Relaxed surfaces of Pb2Bi2Te5 (P-3m1)

Miller indices refer to the conventional cell with roughly a = 4.5 Å, c = 17.9 Å. A slab's termination, or an adsorbate's site, needn't be the most stable one. Unless it was free, the lattice is the bulk crystal's, which may come from another functional.

A (0001) slab (2 Bi, 2 Pb and 5 Te atoms), relaxed in r2SCAN+rVV10:
9
Lattice="4.4758 0 0 -2.2379 3.8761 0 0 0 29.5153" pbc="T T F"
Te 2.238 1.292 7.235
Bi 0 0 8.878
Te 0 2.584 10.906
Pb 2.238 1.292 12.812
Te 0 0 14.758
Pb 0 2.584 16.703
Te 2.238 1.292 18.61
Bi 0 0 20.637
Te 0 2.584 22.281
